Relaxed point defects in BiNbK2O6 (P23)

Each is one defect in a periodic cell, named by the atoms that it adds and removes. Nearby atoms may have rearranged, and its site needn't be the most stable one. Unless it was free, the lattice is the bulk crystal's, which may come from another functional.

O in place of one K atom (Bi6K11Nb6O37, charge +3), loosely relaxed in r2SCAN:
60
Lattice="9.8799 0 0 0 9.8799 0 0 0 9.8799" pbc="T T T"
Nb 4.858 3.423 0.097
O 6.917 6.607 0.067
O 4.917 4.985 1.225
O 4.905 2.088 1.483
O 4.853 7.752 1.458
K 8.345 8.392 1.528
Bi 4.919 9.835 1.543
K 1.956 1.878 1.87
O 8.173 4.931 2.111
O 1.487 4.968 2.087
K 7.591 2.195 2.166
K 2.274 7.599 2.191
O 6.482 9.762 2.937
O 3.391 9.851 2.981
Nb 9.748 4.991 3.095
K 6.176 6.416 3.336
O 9.868 6.953 3.337
O 0.085 2.99 3.359
O 0.101 0.095 3.554
Nb 6.581 0.049 4.914
O 4.94 1.136 4.926
O 7.68 1.641 4.863
O 2.255 1.741 4.947
Bi 9.742 1.681 4.939
O 2.99 2.926 4.877
O 2.305 4 4.944
O 9.087 4.949 4.918
Bi 0.025 8.307 4.935
O 2.118 8.251 4.919
Nb 3.59 9.54 4.932
O 5.014 8.37 4.981
O 7.81 8.364 4.955
O 0.095 0.092 6.332
K 6.096 3.409 6.376
O 9.813 2.945 6.55
K 3.496 6.315 6.477
O 0.135 6.935 6.512
Nb 9.709 4.976 6.712
O 6.503 0.117 6.911
O 3.346 9.842 6.89
O 1.516 4.869 7.648
K 7.583 7.706 7.606
O 8.111 5.006 7.666
K 2.103 2.105 7.804
Bi 4.922 0.103 8.283
O 4.839 2.185 8.336
O 4.929 7.849 8.303
K 1.533 8.44 8.345
K 8.298 1.55 8.373
O 4.933 4.991 8.528
Nb 4.877 6.517 9.723
O 2.845 6.557 9.705
O 6.898 3.36 9.768
O 9.775 3.591 9.802
Bi 1.526 4.98 9.807
Bi 8.146 4.978 9.828
O 9.776 6.374 9.791
O 3.465 0.031 9.854
O 6.377 0.029 9.859
O 2.867 3.431 9.861

O in place of one K atom (Bi6K11Nb6O37, charge -1), loosely relaxed in r2SCAN:
60
Lattice="9.8799 0 0 0 9.8799 0 0 0 9.8799" pbc="T T T"
Nb 4.924 3.374 0.072
Bi 8.257 4.974 0.055
O 6.933 6.569 0.068
O 4.95 4.93 1.224
O 4.933 2.031 1.447
O 4.884 7.681 1.495
K 8.404 8.414 1.464
Bi 4.97 9.764 1.566
O 1.456 4.977 2.022
K 2.214 2.165 2.152
O 8.301 4.953 2.154
K 2.209 7.592 2.196
K 7.445 2.412 2.405
O 6.553 9.757 2.93
O 3.43 9.79 2.958
Nb 0.077 4.946 3.344
O 9.707 6.978 3.313
O 9.856 2.958 3.37
K 6.42 6.437 3.363
O 0.003 9.847 3.521
O 2.851 2.832 4.681
Nb 6.597 0.051 4.95
O 2.26 1.542 4.864
O 7.791 1.548 4.95
Bi 0.049 1.586 4.94
O 1.164 5.131 4.915
Bi 9.822 8.252 4.94
Nb 3.55 9.566 4.94
O 4.991 1.107 4.956
O 8.469 4.909 4.954
O 2.088 8.288 4.952
O 7.705 8.289 4.981
O 4.978 8.362 4.99
K 3.357 6.155 6.265
K 6.274 3.466 6.373
O 0.022 9.857 6.375
O 9.87 2.941 6.526
Nb 9.679 4.948 6.451
O 9.85 6.977 6.563
O 3.369 9.838 6.929
O 6.566 0.046 6.964
K 2.513 2.503 7.329
K 7.5 7.554 7.564
O 1.467 4.975 7.672
O 8.264 4.937 7.781
Bi 4.953 0.054 8.283
O 4.991 2.148 8.314
O 4.919 7.789 8.301
K 1.581 8.353 8.264
K 8.369 1.613 8.356
O 4.96 4.952 8.501
Bi 1.531 4.948 9.748
Nb 4.908 6.468 9.73
O 2.926 3.401 9.802
O 6.948 3.365 9.834
O 9.846 6.421 9.846
O 2.894 6.516 9.759
O 9.834 3.535 9.855
O 6.413 9.835 9.863
O 3.529 9.858 9.868

O in place of one K atom (Bi6K11Nb6O37, charge -3), loosely relaxed in r2SCAN:
60
Lattice="9.8799 0 0 0 9.8799 0 0 0 9.8799" pbc="T T T"
O 3.588 0.039 0.043
O 6.461 0.02 0.043
O 0.05 3.591 0.036
O 0.041 6.458 0.015
O 2.991 3.461 0.105
Bi 8.33 5.009 0.123
O 0.194 0.166 0.199
Nb 4.983 3.427 0.167
O 7.019 6.623 0.194
O 5.048 5 1.301
O 5.1 2.095 1.529
K 8.562 8.527 1.506
O 4.865 7.736 1.555
Bi 5.019 9.825 1.624
K 1.687 1.693 1.682
K 2.059 7.945 2.015
K 7.902 2.064 2.094
O 1.537 5.103 2.085
O 8.393 4.904 2.222
O 3.457 0.108 2.984
O 6.595 9.739 2.977
K 6.555 6.506 3.349
Nb 0.183 4.987 3.42
O 9.802 7.008 3.41
O 0.107 2.994 3.452
O 0.038 0.046 3.582
O 7.736 1.561 4.866
O 2.224 8.395 4.9
Nb 3.427 0.167 4.978
O 5.001 1.302 5.038
Bi 9.829 1.627 5.013
O 1.303 5.043 4.992
O 8.59 5.021 5.01
Bi 0.12 8.331 5.005
O 5.011 8.59 5.023
Nb 6.532 9.79 5.01
O 2.098 1.534 5.09
O 7.842 8.362 5.125
O 0.024 0.042 6.455
Nb 9.779 5.011 6.527
K 3.351 6.556 6.503
O 9.745 2.977 6.595
K 6.508 3.341 6.56
O 0.197 7.016 6.617
O 6.623 0.198 7.018
O 3.421 9.812 7.004
O 1.565 4.868 7.726
O 8.362 5.126 7.843
K 2.075 2.106 7.888
K 7.944 7.943 7.943
Bi 5.012 0.117 8.333
O 4.907 2.22 8.396
O 5.13 7.843 8.363
K 1.506 8.576 8.514
K 8.547 1.5 8.581
O 5.021 5.009 8.588
O 2.979 6.6 9.732
O 7.011 3.414 9.796
Bi 1.628 5.024 9.813
Nb 5.011 6.528 9.789

O in place of one K atom (Bi6K11Nb6O37, charge +2, atomic moments summing to 0.9 μB), loosely relaxed in r2SCAN:
60
Lattice="9.8799 0 0 0 9.8799 0 0 0 9.8799" pbc="T T T"
Nb 4.862 3.414 0.086
O 6.927 6.602 0.063
O 4.92 4.972 1.225
O 4.871 7.735 1.449
O 4.91 2.084 1.477
K 8.355 8.39 1.53
Bi 4.924 9.821 1.548
K 2.012 1.937 1.96
O 8.163 4.942 2.113
O 1.484 4.954 2.085
K 7.578 2.193 2.174
K 2.319 7.544 2.241
O 6.497 9.742 2.933
O 3.394 9.823 2.968
Nb 9.744 4.975 3.095
O 0.026 2.99 3.349
K 6.19 6.452 3.341
O 9.874 6.945 3.34
O 0.067 0.085 3.544
O 2.969 2.97 4.824
Nb 6.563 0.061 4.921
O 4.952 1.146 4.925
O 7.7 1.627 4.872
O 2.201 1.73 4.931
Bi 9.782 1.676 4.938
O 2.277 4.056 4.939
O 9.078 4.96 4.92
Bi 0 8.313 4.935
O 2.095 8.29 4.923
Nb 3.57 9.585 4.932
O 7.789 8.343 4.959
O 4.991 8.39 4.977
O 0.071 0.085 6.343
K 6.089 3.398 6.374
K 3.48 6.351 6.488
O 0.137 6.933 6.508
O 9.789 2.95 6.554
Nb 9.709 4.966 6.714
O 6.519 0.099 6.922
O 3.352 9.811 6.904
K 7.591 7.703 7.61
K 2.188 2.175 7.694
O 1.509 4.885 7.66
O 8.106 5.01 7.666
Bi 4.926 0.086 8.28
O 4.861 2.174 8.34
O 4.944 7.824 8.302
K 8.297 1.545 8.366
K 1.533 8.452 8.355
O 4.932 4.98 8.517
Nb 4.882 6.502 9.725
O 2.844 6.554 9.713
O 6.908 3.354 9.77
O 9.773 3.588 9.804
Bi 1.526 4.976 9.81
Bi 8.148 4.973 9.829
O 9.778 6.372 9.793
O 3.477 0.017 9.855
O 6.384 0.016 9.861
O 2.862 3.419 9.852

O in place of one K atom (Bi6K11Nb6O37, charge -2, atomic moments summing to 0.8 μB), relaxed in r2SCAN:
60
Lattice="9.8799 0 0 0 9.8799 0 0 0 9.8799" pbc="T T T"
O 3.593 0.026 0.031
O 6.467 0.022 0.033
O 0.038 3.592 0.032
O 0.034 6.458 0.022
O 2.98 3.46 0.061
Bi 8.327 5.008 0.123
Nb 4.974 3.427 0.161
O 7.014 6.615 0.174
O 0.294 0.109 0.288
O 5.032 4.993 1.294
O 5.035 2.084 1.519
K 8.534 8.474 1.542
O 4.899 7.733 1.552
Bi 5.026 9.813 1.609
K 1.806 1.806 1.806
O 1.529 5.052 2.083
K 2.16 7.827 2.111
O 8.387 4.945 2.222
K 7.675 2.265 2.298
O 3.471 0.069 2.976
O 6.596 9.769 2.972
Nb 0.175 4.982 3.426
K 6.498 6.471 3.374
O 9.829 7.006 3.417
O 0.058 2.987 3.458
O 0.019 0.041 3.589
O 7.735 1.561 4.918
O 2.219 8.39 4.917
Nb 3.433 0.162 4.965
O 4.998 1.301 5.024
O 2.09 1.524 5.02
Bi 9.82 1.62 5.018
O 1.301 5.028 4.993
O 8.582 5.021 5.01
Bi 0.122 8.331 5.006
O 5.013 8.583 5.025
Nb 6.528 9.78 5.005
O 7.85 8.365 5.097
K 3.38 6.51 6.44
O 0.036 0.039 6.459
K 6.487 3.366 6.537
Nb 9.771 5.007 6.525
O 9.777 2.973 6.596
O 0.178 7.018 6.612
O 6.62 0.181 7.018
O 3.419 9.847 6.996
K 2.269 2.304 7.665
O 1.56 4.921 7.728
O 8.361 5.096 7.848
K 7.873 7.873 7.872
Bi 5.012 0.12 8.325
O 4.937 2.218 8.388
O 5.097 7.848 8.36
K 1.551 8.527 8.474
K 8.542 1.525 8.579
O 5.022 5.006 8.579
O 7.006 3.411 9.831
Bi 1.614 5.02 9.813
Nb 5.001 6.525 9.772
O 2.973 6.59 9.757

O in place of one Nb atom (Bi6K12Nb5O37, charge +1), loosely relaxed in r2SCAN:
60
Lattice="9.8799 0 0 0 9.8799 0 0 0 9.8799" pbc="T T T"
O 6.979 3.347 0.029
O 6.245 0.042 0.119
Bi 8.31 4.933 0.061
O 6.968 6.527 0.134
Nb 4.936 6.55 0.21
O 3.373 9.843 0.292
K 1.475 1.666 1.303
O 4.945 4.958 1.354
K 8.225 8.438 1.531
O 4.817 2.226 1.617
Bi 4.872 0.146 1.722
O 4.835 7.818 1.678
O 1.535 4.973 2.041
K 2.105 7.79 2.109
O 8.375 4.942 2.166
K 7.288 2.568 2.595
O 6.369 9.815 3.097
O 0.009 2.867 3.243
Nb 0.112 4.903 3.334
O 9.797 6.935 3.324
O 2.874 0.345 3.352
K 3.574 3.796 3.366
K 6.494 6.46 3.436
O 9.862 9.736 3.423
O 2.429 1.454 3.966
Bi 0.121 1.489 4.778
O 2.596 7.929 4.785
O 1.35 4.86 4.855
O 8.609 4.871 4.943
Bi 9.608 8.211 4.918
O 5.159 1.684 5.049
O 7.582 8.345 4.999
O 4.74 8.488 4.981
O 3.445 8.935 4.974
Nb 6.368 0.335 5.122
O 7.902 1.503 5.063
O 0.279 9.793 6.211
O 0.241 2.8 6.398
Nb 9.877 4.835 6.442
K 6.449 3.619 6.493
O 0.12 6.902 6.469
K 3.476 6.475 6.802
K 2.871 2.497 6.863
O 6.424 9.856 7.036
O 3.206 9.771 7.262
K 7.451 7.399 7.53
O 1.563 4.903 7.665
O 8.444 4.812 7.758
K 8.339 1.637 8.241
O 5.031 2.101 8.406
K 1.34 8.389 8.402
Bi 4.817 9.831 8.417
O 5.019 7.734 8.51
O 5.007 4.956 8.616
O 2.933 3.371 9.777
Nb 4.943 3.43 9.796
Bi 1.584 4.936 9.76
O 9.877 6.387 9.833
O 2.931 6.525 9.773
O 0.008 3.515 9.871

O in place of one Nb atom (Bi6K12Nb5O37, charge +3, atomic moments summing to 1.7 μB), loosely relaxed in r2SCAN:
60
Lattice="9.8799 0 0 0 9.8799 0 0 0 9.8799" pbc="T T T"
Nb 4.948 3.358 0.036
O 0.031 6.336 0
O 3.498 9.794 0.044
Bi 8.328 4.883 0.127
Nb 4.945 6.423 0.082
O 6.438 0 0.283
O 6.973 6.451 0.258
K 1.544 1.62 1.307
O 4.903 4.862 1.349
K 8.276 8.407 1.536
O 4.847 2.039 1.603
O 4.786 7.71 1.608
Bi 4.87 9.818 1.724
K 1.995 7.669 1.819
O 1.591 4.97 2.027
O 8.451 4.734 2.23
K 7.554 2.176 2.32
O 2.93 0.017 2.943
O 0.19 2.888 3.298
Nb 0.212 5.046 3.341
O 9.746 7.003 3.311
O 6.194 9.604 3.283
K 3.676 3.654 3.42
K 6.573 6.364 3.382
O 9.674 9.874 3.562
O 1.497 2.304 3.874
O 2.734 9.567 4.264
O 2.199 8.364 4.415
O 8.66 4.886 4.941
O 1.366 4.965 4.88
Bi 9.774 1.507 5.016
O 7.704 1.688 5.015
Bi 9.549 8.249 4.957
O 7.532 8.339 5.129
Nb 6.31 0.349 5.178
O 4.969 1.557 5.213
O 4.629 8.752 5.754
O 0.238 9.796 6.345
O 0.119 2.842 6.522
Nb 9.818 4.918 6.471
K 3.421 6.341 6.53
O 0.176 6.949 6.478
K 6.448 3.613 6.596
O 3.816 9.14 6.707
K 2.78 2.478 6.952
O 6.662 0.102 7.13
O 1.575 4.857 7.634
K 7.667 7.519 7.743
O 8.45 4.911 7.819
K 1.559 8.339 8.309
K 8.498 1.609 8.436
O 4.961 2.034 8.405
O 5.125 7.745 8.491
Bi 5.14 9.848 8.521
O 5.031 4.891 8.637
O 2.97 6.446 9.639
Bi 1.601 4.872 9.722
O 2.955 3.311 9.761
O 6.968 3.306 9.87
O 0.022 3.458 9.873

O in place of one Nb atom (Bi6K12Nb5O37, charge -1, atomic moments summing to 1.7 μB), loosely relaxed in r2SCAN:
60
Lattice="9.8799 0 0 0 9.8799 0 0 0 9.8799" pbc="T T T"
Nb 5.003 3.382 0.002
Bi 8.394 4.936 0.023
O 0.079 6.371 0.008
O 2.973 6.549 0.03
Nb 5.005 6.484 0
O 7.05 6.503 0.051
O 3.497 9.866 0.086
K 1.347 1.505 1.332
O 4.985 4.92 1.315
O 5.033 2.14 1.496
O 5.101 7.74 1.526
K 8.277 8.29 1.645
Bi 5.001 9.877 1.577
O 1.628 4.876 2.105
O 8.479 4.955 2.156
K 7.5 2.445 2.456
O 3.197 0.129 2.589
K 2.771 7.32 2.727
O 6.518 0.031 2.948
O 0.198 2.896 3.407
K 3.355 3.06 3.367
Nb 0.16 4.944 3.393
O 0.173 6.975 3.37
O 9.684 0.024 3.482
K 6.404 6.324 3.45
O 1.995 1.174 4.823
O 4.92 8.41 4.847
Nb 6.019 0.002 4.949
O 1.457 4.939 4.926
O 8.707 4.946 4.944
O 7.596 8.19 4.86
Bi 9.598 8.31 4.912
O 2 8.722 4.917
O 2.675 0.014 5.006
O 4.923 1.484 5
Bi 9.597 1.572 4.957
O 7.596 1.694 5.038
K 6.392 3.556 6.448
O 9.729 9.86 6.378
O 0.161 2.91 6.5
Nb 0.098 4.937 6.486
K 3.308 6.889 6.496
O 0.204 6.986 6.464
O 6.474 9.848 6.94
K 2.773 2.545 7.085
O 3.167 9.755 7.318
K 7.506 7.468 7.455
O 8.481 4.932 7.745
O 1.642 4.997 7.732
K 8.254 1.576 8.217
Bi 4.916 9.87 8.296
O 5.079 2.131 8.368
O 5.021 7.724 8.396
O 5.007 4.947 8.574
K 1.349 8.405 8.572
O 2.971 3.316 9.838
O 7.05 3.367 9.836
Bi 1.668 4.933 9.848
O 0.076 3.498 9.858
O 6.407 9.873 9.851

O in place of one Nb atom (Bi6K12Nb5O37, charge -3), loosely relaxed in r2SCAN:
60
Lattice="9.8799 0 0 0 9.8799 0 0 0 9.8799" pbc="T T T"
Nb 4.944 3.296 0.026
O 6.989 3.257 0.025
Bi 8.292 4.901 0.057
Nb 4.965 6.414 0.069
O 6.989 6.512 0.051
O 6.284 9.819 0.112
O 3.431 9.758 0.236
O 4.946 4.846 1.359
K 8.314 8.384 1.533
O 4.803 2.063 1.57
O 4.877 7.604 1.629
K 1.59 1.747 1.717
Bi 4.899 9.775 1.751
K 2.068 7.598 1.946
O 1.516 4.885 2.016
O 8.254 5.038 2.13
K 7.124 2.569 2.766
O 6.551 9.724 2.978
O 3.033 9.774 2.99
O 9.613 3.007 3.232
Nb 0.055 4.917 3.319
O 9.769 6.941 3.276
O 0.071 9.875 3.366
K 3.649 3.573 3.511
K 6.559 6.612 3.565
O 2.861 9.471 4.377
O 2.282 8.153 4.516
O 1.991 2.079 4.582
Bi 0.079 1.614 4.848
O 1.252 4.939 4.849
O 5.244 1.527 4.865
Bi 0.035 8.335 4.854
O 8.524 5 4.958
O 7.88 8.403 4.987
Nb 6.302 0.007 5.102
O 7.919 1.47 5.075
O 5.274 8.354 5.19
O 0.312 0.009 6.302
Nb 9.803 4.924 6.435
O 9.833 2.977 6.535
K 6.521 3.277 6.533
K 3.42 6.878 6.517
O 0.189 6.974 6.464
O 6.543 0.114 7.135
K 2.591 2.323 7.097
O 3.239 9.64 7.268
K 7.427 7.438 7.381
O 1.586 4.938 7.641
O 8.368 4.973 7.799
K 8.466 1.509 8.304
O 4.94 2.069 8.411
K 1.331 8.388 8.419
Bi 4.865 9.798 8.395
O 5.047 7.668 8.472
O 5.023 4.853 8.636
Bi 1.596 4.879 9.718
O 2.948 6.458 9.699
O 2.911 3.292 9.821
O 9.876 3.466 9.836
O 0.031 6.346 9.87

O in place of one Nb atom (Bi6K12Nb5O37, charge +2, atomic moments summing to 0.8 μB), loosely relaxed in r2SCAN:
60
Lattice="9.8799 0 0 0 9.8799 0 0 0 9.8799" pbc="T T T"
O 3.46 9.768 0.044
Nb 4.94 3.328 0.072
Bi 8.318 4.87 0.106
Nb 4.95 6.402 0.069
O 6.987 6.452 0.237
O 6.373 9.875 0.374
K 1.516 1.613 1.314
O 4.924 4.846 1.358
O 4.815 2.03 1.611
O 4.789 7.655 1.612
K 8.228 8.437 1.573
K 2.006 7.631 1.845
Bi 4.759 9.78 1.813
O 1.587 4.953 2.003
O 8.427 4.708 2.206
K 7.522 2.144 2.335
O 2.834 9.878 2.938
O 0.183 2.905 3.277
Nb 0.193 5.055 3.307
O 9.691 6.981 3.254
O 6.147 9.569 3.341
K 3.686 3.664 3.441
K 6.638 6.418 3.418
O 9.689 0.073 3.487
O 1.503 2.353 3.858
O 2.725 9.527 4.306
O 2.138 8.264 4.46
O 1.358 5.008 4.842
O 8.651 4.879 4.93
Bi 9.764 8.3 4.897
Bi 9.791 1.518 4.993
O 7.715 1.701 5.043
O 7.729 8.46 5.122
Nb 6.344 0.334 5.215
O 5.031 1.583 5.214
O 4.581 8.797 5.792
O 0.336 9.862 6.338
Nb 9.824 4.943 6.445
O 0.138 2.869 6.486
K 3.336 6.423 6.472
O 0.193 6.95 6.469
K 6.438 3.606 6.613
O 3.786 9.203 6.77
K 2.789 2.408 6.928
O 6.652 0.074 7.179
O 1.588 4.831 7.613
K 7.693 7.516 7.683
O 8.451 4.909 7.799
K 1.545 8.356 8.335
K 8.524 1.62 8.377
O 4.964 2.017 8.417
O 5.141 7.736 8.494
O 5.029 4.869 8.646
Bi 5.128 9.837 8.577
O 2.968 6.443 9.63
Bi 1.608 4.86 9.697
O 2.949 3.29 9.756
O 0.019 3.453 9.848
O 6.968 3.276 9.862
O 0.032 6.321 9.862

O in place of one Nb atom (Bi6K12Nb5O37, charge +4, atomic moments summing to 0.8 μB), loosely relaxed in r2SCAN:
60
Lattice="9.8799 0 0 0 9.8799 0 0 0 9.8799" pbc="T T T"
O 6.991 3.314 0.022
Nb 4.973 3.357 0.006
O 3.485 9.787 0.036
Bi 8.353 4.887 0.103
Nb 4.958 6.421 0.105
O 6.989 6.449 0.251
O 6.422 9.876 0.289
K 1.568 1.581 1.18
O 4.92 4.861 1.346
K 8.262 8.437 1.518
O 4.836 2.053 1.617
O 4.778 7.726 1.595
Bi 4.85 9.842 1.72
K 2.028 7.674 1.791
O 1.604 4.937 2.024
O 8.503 4.745 2.211
K 7.494 2.262 2.399
O 2.86 0.073 2.97
Nb 0.225 5.135 3.321
K 6.558 6.375 3.345
O 9.741 7.049 3.287
O 6.144 9.598 3.299
O 0.305 2.837 3.378
K 3.739 3.714 3.421
O 9.704 0.093 3.621
O 1.504 2.391 3.864
O 2.673 9.579 4.269
O 2.109 8.383 4.382
O 8.76 4.675 4.885
O 1.408 5.029 4.853
Bi 9.557 8.272 4.96
O 7.616 1.727 5.07
O 7.542 8.344 5.065
Nb 6.231 0.341 5.183
Bi 9.641 1.485 5.156
O 4.928 1.586 5.208
O 4.537 8.808 5.734
O 0.138 9.76 6.431
Nb 0 4.936 6.467
O 0.142 6.931 6.458
O 0.272 2.811 6.562
K 6.426 3.668 6.578
K 3.474 6.322 6.563
O 3.769 9.142 6.742
K 2.865 2.431 6.971
O 6.623 0.041 7.106
O 1.596 4.799 7.611
K 7.661 7.499 7.715
O 8.487 4.881 7.777
K 1.536 8.311 8.319
O 5.025 2.006 8.426
K 8.422 1.59 8.48
O 5.128 7.714 8.479
Bi 5.134 9.806 8.525
O 5.053 4.883 8.636
O 2.981 6.415 9.62
O 2.977 3.294 9.731
Bi 1.617 4.845 9.718
O 0.033 3.441 9.864
O 0.061 6.322 9.853

O in place of one Nb atom (Bi6K12Nb5O37, charge -2, atomic moments summing to 0.9 μB), loosely relaxed in r2SCAN:
60
Lattice="9.8799 0 0 0 9.8799 0 0 0 9.8799" pbc="T T T"
Nb 4.952 3.31 0.002
O 7 3.27 0.04
O 0.049 6.338 0.002
O 6.307 9.814 0.05
Bi 8.313 4.894 0.072
Nb 4.981 6.414 0.068
O 7.005 6.497 0.055
O 3.442 9.762 0.242
O 4.953 4.858 1.361
K 1.526 1.693 1.628
O 4.825 2.068 1.562
O 4.92 7.647 1.606
K 8.303 8.328 1.586
Bi 4.948 9.811 1.688
O 1.555 4.863 2.034
K 2.183 7.572 2.025
O 8.328 5.039 2.153
K 7.121 2.644 2.77
O 3.074 9.833 2.956
O 6.538 9.798 2.953
O 9.685 2.974 3.272
Nb 0.114 4.914 3.338
O 0.014 6.939 3.32
O 0.011 9.875 3.395
K 3.608 3.486 3.482
K 6.495 6.53 3.56
O 2.918 9.612 4.358
O 2.266 8.391 4.549
O 1.977 1.848 4.61
O 5.148 1.519 4.89
Bi 9.827 1.583 4.873
O 1.328 4.852 4.86
Bi 9.832 8.34 4.874
O 8.588 5.014 4.965
O 7.809 8.351 4.952
Nb 6.213 0.003 5.07
O 7.811 1.516 5.075
O 5.168 8.371 5.075
O 0.198 0.002 6.324
O 0.267 6.971 6.437
O 9.869 2.949 6.518
K 6.479 3.346 6.533
Nb 9.84 4.913 6.455
K 3.355 6.89 6.484
O 6.502 0.066 7.08
K 2.616 2.361 7.117
O 3.21 9.657 7.266
K 7.49 7.472 7.435
O 1.599 4.937 7.656
O 8.41 4.964 7.796
K 8.382 1.504 8.321
O 4.968 2.06 8.416
O 5.043 7.649 8.446
Bi 4.856 9.779 8.368
K 1.325 8.395 8.467
O 5.031 4.851 8.623
Bi 1.619 4.88 9.74
O 2.963 6.463 9.723
O 2.922 3.285 9.819
O 0.016 3.468 9.841

O in place of one Nb atom (Bi6K12Nb5O37, charge -4, atomic moments summing to 0.9 μB), loosely relaxed in r2SCAN:
60
Lattice="9.8799 0 0 0 9.8799 0 0 0 9.8799" pbc="T T T"
Bi 8.286 4.892 0.046
Nb 4.97 6.425 0.079
O 7.01 6.516 0.078
O 6.294 9.821 0.104
O 3.415 9.759 0.193
O 4.955 4.848 1.341
K 8.347 8.44 1.481
O 4.797 2.154 1.558
O 4.876 7.546 1.629
K 1.618 1.748 1.717
Bi 4.911 9.798 1.834
O 1.513 4.884 2.007
K 2.097 7.569 1.976
O 8.258 4.998 2.121
K 7.129 2.559 2.765
O 6.743 9.759 3.027
O 2.905 9.744 3.064
O 9.624 3.001 3.237
Nb 0.055 4.916 3.307
O 9.716 6.935 3.269
O 0.036 9.87 3.404
K 3.65 3.601 3.494
K 6.612 6.632 3.519
O 2.741 9.443 4.442
O 1.99 2.106 4.596
O 2.194 8.107 4.576
O 5.255 1.553 4.815
O 1.25 4.967 4.837
Bi 0.081 1.615 4.866
Bi 9.871 8.317 4.883
O 8.523 4.979 4.956
O 5.235 8.376 5.046
Nb 6.294 0.01 5.052
O 7.931 1.502 5.139
O 7.853 8.343 5.088
O 0.297 0.01 6.327
Nb 9.798 4.926 6.431
K 6.484 3.301 6.526
K 3.468 6.878 6.507
O 0.18 6.962 6.503
O 9.863 2.985 6.555
O 6.506 0.093 7.097
K 2.58 2.266 7.119
O 3.284 9.602 7.206
K 7.511 7.515 7.511
O 1.604 4.936 7.618
O 8.356 4.977 7.787
K 8.414 1.497 8.251
O 4.939 2.069 8.381
O 5.073 7.647 8.448
K 1.389 8.414 8.425
Bi 4.855 9.783 8.418
O 5.03 4.857 8.618
Bi 1.606 4.882 9.693
O 2.942 6.469 9.689
O 2.897 3.287 9.797
O 0.002 3.47 9.818
O 7.003 3.243 9.877
Nb 4.949 3.289 9.878
O 0.032 6.339 9.855

O in place of one Bi atom (Bi5K12Nb6O37, charge +3, atomic moments summing to 1.7 μB), loosely relaxed in r2SCAN:
60
Lattice="9.8799 0 0 0 9.8799 0 0 0 9.8799" pbc="T T T"
O 7.314 3.103 0.037
Bi 8.442 4.915 0.013
Nb 5.468 6.585 0.058
O 0.346 3.635 0.257
O 0.461 6 0.318
O 1.205 4.769 0.684
O 5.187 4.984 1.193
O 4.693 2.301 1.375
O 4.977 7.783 1.445
Bi 4.819 0.128 1.555
K 1.419 1.506 1.685
K 8.317 8.66 1.685
O 1.434 4.733 2.034
O 8.213 4.974 2.036
K 2.379 7.382 2.326
K 7.043 2.679 2.811
O 3.266 0.04 2.893
O 6.391 0.104 2.893
O 9.769 6.922 3.294
O 9.703 2.946 3.377
O 0.003 0.014 3.502
K 6.316 6.538 3.463
K 3.362 3.405 3.579
Nb 9.523 4.946 3.56
O 1.177 4.931 4.803
O 7.741 8.389 4.793
Nb 3.327 0.034 4.937
O 4.864 1.289 4.948
O 8.292 4.975 4.924
Bi 0.005 8.276 4.899
O 2.113 8.315 4.887
O 4.89 8.55 4.906
Nb 6.426 9.823 4.927
O 2.064 1.53 4.963
Bi 9.812 1.577 4.951
O 7.704 1.45 5.051
K 3.532 6.516 6.291
O 0.009 9.838 6.354
O 9.759 2.944 6.526
K 6.581 3.373 6.456
O 9.822 6.911 6.475
Nb 0.224 4.926 6.563
K 7.187 7.08 7.029
O 3.271 9.767 6.968
O 6.426 9.779 6.965
O 1.711 4.953 7.547
K 2.219 2.279 7.733
O 8.508 4.895 7.884
K 8.353 1.164 8.228
K 1.522 8.156 8.285
Bi 4.848 9.826 8.285
O 4.881 2.192 8.371
O 4.846 7.652 8.434
O 5.559 4.946 8.576
O 3.165 4.806 9.271
O 3.139 5.999 9.598
O 3.389 -0.001 9.85
Nb 5.427 3.372 9.762
O 6.252 0.079 9.869
O 7.381 6.759 9.863

O in place of one Bi atom (Bi5K12Nb6O37, charge -1), loosely relaxed in r2SCAN:
60
Lattice="9.8799 0 0 0 9.8799 0 0 0 9.8799" pbc="T T T"
Nb 4.813 3.379 0.007
O 3.015 6.598 0.007
O 3.031 3.21 0.15
O 0.14 3.751 0.219
O 0.169 6.101 0.241
O 1.026 4.922 0.552
O 5.079 4.938 1.299
K 1.531 1.535 1.51
O 5.041 7.785 1.531
Bi 4.947 0.007 1.558
O 5.085 2.104 1.564
K 8.265 8.399 1.577
O 1.32 4.909 1.933
O 8.205 4.938 2.114
K 7.559 2.296 2.302
K 2.377 7.422 2.357
O 3.351 0.064 2.905
O 6.52 9.838 2.929
K 3.377 3.401 3.244
O 9.768 6.968 3.32
O 0.016 2.979 3.351
K 6.326 6.492 3.385
O 0.01 0.046 3.467
Nb 9.519 4.974 3.536
O 1.195 5.002 4.822
Nb 3.413 0.005 4.936
Nb 6.505 0.036 4.923
O 4.946 1.314 4.932
Bi 0.043 1.63 4.932
O 2.154 1.565 4.912
O 8.332 4.98 4.945
Bi 0.01 8.328 4.91
O 2.129 8.348 4.906
O 7.772 8.382 4.869
O 4.936 8.574 4.922
O 7.785 1.532 4.954
O 0.035 0.029 6.35
K 3.569 6.486 6.402
O 9.847 2.959 6.523
O 0.011 7.006 6.506
K 6.578 3.438 6.59
Nb 0.244 4.989 6.608
O 3.351 9.835 6.942
O 6.529 9.869 6.929
K 7.316 7.284 7.252
K 2.391 2.423 7.616
O 1.714 5.022 7.608
O 8.515 4.966 7.79
K 8.341 1.354 8.248
O 5.015 2.097 8.324
O 4.956 7.77 8.296
K 1.644 8.129 8.349
Bi 4.952 9.872 8.297
O 5.049 4.932 8.567
O 7.127 3.204 9.724
O 3.487 0 9.867
Bi 8.133 4.946 9.855
Nb 4.798 6.484 9.865
O 7.115 6.682 9.85
O 6.409 9.876 9.868
